Relaxed structures from a DFT study of one Co atom on free-standing monolayer 1H-WS2 with two S vacancies, one in each face and as close as they can be

They can include metastable forms and reference structures, such as a clean host or a free molecule. Learned potentials proposed many of the starting structures, and made any amorphous part.

A slab (CoS52W27, net moment 3 μB), relaxed in r2SCAN+rVV10:
80
Lattice="14.2655 8.2362 0 -14.2655 8.2362 0 0 0 17" pbc="T T F"
S -1.547 2.647 6.796
S 1.54 2.647 6.796
S -3.16 5.45 6.797
S -0.004 5.438 6.808
S 3.153 5.45 6.797
S -6.342 5.474 6.793
S 6.335 5.474 6.793
S -11.169 8.217 6.784
S -7.943 8.221 6.79
S -4.751 8.219 6.797
S -1.584 8.215 6.801
S 1.577 8.215 6.801
S 4.744 8.219 6.797
S 7.936 8.221 6.79
S 11.162 8.217 6.784
S -9.525 10.959 6.791
S -6.339 10.966 6.793
S -3.154 10.986 6.798
S -0.004 10.984 6.801
S 3.147 10.986 6.798
S 6.332 10.966 6.793
S 9.517 10.959 6.791
S -4.743 13.72 6.795
S 4.736 13.72 6.795
S -1.542 13.793 6.798
S 1.535 13.794 6.798
W -3.157 3.61 8.355
W -0.004 3.584 8.365
W 3.15 3.61 8.355
W -7.935 6.392 8.353
W -4.75 6.38 8.356
W -1.585 6.373 8.362
W 1.578 6.373 8.362
W 4.743 6.38 8.356
W 7.928 6.392 8.353
W -12.766 9.049 8.36
W 12.759 9.049 8.36
W -9.539 9.132 8.351
W -6.348 9.133 8.353
W -3.166 9.143 8.359
W -0.004 9.141 8.362
W 3.159 9.144 8.359
W 6.341 9.133 8.353
W 9.531 9.132 8.351
W -7.931 11.877 8.353
W -4.75 11.888 8.356
W -1.571 11.918 8.36
W 1.564 11.918 8.36
W 4.743 11.888 8.356
W 7.924 11.877 8.353
W -3.149 14.649 8.359
W 3.142 14.65 8.359
W -0.004 14.784 8.37
S -1.565 2.632 9.923
S 1.557 2.632 9.923
S -3.166 5.448 9.918
S -0.004 5.442 9.92
S 3.159 5.448 9.918
S -6.344 5.473 9.914
S 6.337 5.473 9.914
S -11.165 8.229 9.924
S -7.944 8.222 9.914
S -4.756 8.218 9.914
S -1.587 8.216 9.921
S 1.58 8.216 9.921
S 4.749 8.218 9.914
S 7.936 8.222 9.914
S 11.158 8.229 9.924
S -9.52 10.957 9.912
S -6.341 10.965 9.914
S -3.159 10.985 9.919
S -0.004 10.983 9.92
S 3.152 10.985 9.919
S 6.334 10.965 9.914
S 9.512 10.957 9.912
S -4.748 13.719 9.916
S 4.741 13.719 9.916
S -1.541 13.796 9.923
S 1.534 13.797 9.923
Co -0.004 16.421 10.216

A slab (CoS52W27, net moment 3 μB), relaxed in r2SCAN+rVV10:
80
Lattice="14.2655 8.2362 0 -14.2655 8.2362 0 0 0 17" pbc="T T F"
S -1.551 2.684 6.784
S 1.533 2.662 6.798
S 4.736 2.735 6.801
S -6.346 5.493 6.793
S -3.167 5.477 6.79
S -0.003 5.471 6.795
S 3.159 5.462 6.798
S 6.344 5.488 6.801
S 9.539 5.508 6.808
S -11.193 8.233 6.798
S -7.955 8.242 6.798
S -4.761 8.242 6.797
S -1.589 8.237 6.793
S 1.584 8.23 6.793
S 4.756 8.229 6.796
S 7.95 8.235 6.796
S 11.184 8.24 6.795
S -6.341 10.987 6.801
S -3.158 11.005 6.797
S -0.003 10.993 6.791
S 3.159 10.992 6.79
S 6.338 10.979 6.792
S 9.518 10.974 6.79
S 4.737 13.734 6.795
S -1.537 13.804 6.796
S 1.549 13.788 6.784
W 1.446 0.834 8.371
W -1.474 0.886 8.36
W -3.159 3.639 8.351
W -0.012 3.625 8.359
W 3.143 3.625 8.36
W -6.339 3.659 8.352
W 6.332 3.656 8.362
W -7.939 6.409 8.355
W -4.754 6.402 8.353
W -1.587 6.398 8.353
W 1.58 6.393 8.356
W 4.748 6.394 8.358
W 7.938 6.41 8.361
W 11.144 6.435 8.365
W -9.554 9.146 8.36
W 6.35 9.147 8.355
W -6.354 9.152 8.358
W -3.169 9.163 8.355
W -0.001 9.154 8.353
W 3.167 9.155 8.353
W 9.545 9.153 8.354
W -4.746 11.907 8.362
W -1.566 11.928 8.355
W 1.572 11.918 8.351
W 4.747 11.9 8.353
W 3.135 14.65 8.358
W 0.031 14.756 8.36
S -4.749 2.743 9.912
S -1.564 2.682 9.924
S 1.532 2.66 9.923
S 4.737 2.735 9.92
S -6.344 5.491 9.914
S -3.168 5.475 9.914
S -0.005 5.476 9.916
S 3.157 5.467 9.918
S 6.342 5.49 9.921
S 9.535 5.506 9.92
S -11.195 8.233 9.923
S -7.952 8.238 9.918
S -4.758 8.238 9.914
S -1.586 8.236 9.914
S 1.583 8.233 9.914
S 4.755 8.233 9.914
S 7.949 8.242 9.918
S 11.187 8.263 9.923
S -6.34 10.984 9.921
S -3.154 11 9.918
S 0.001 10.99 9.912
S 3.158 10.992 9.914
S 6.338 10.981 9.914
S 4.74 13.73 9.915
S -1.516 13.796 9.923
S 1.542 13.779 9.924
Co 0.028 0.016 10.216
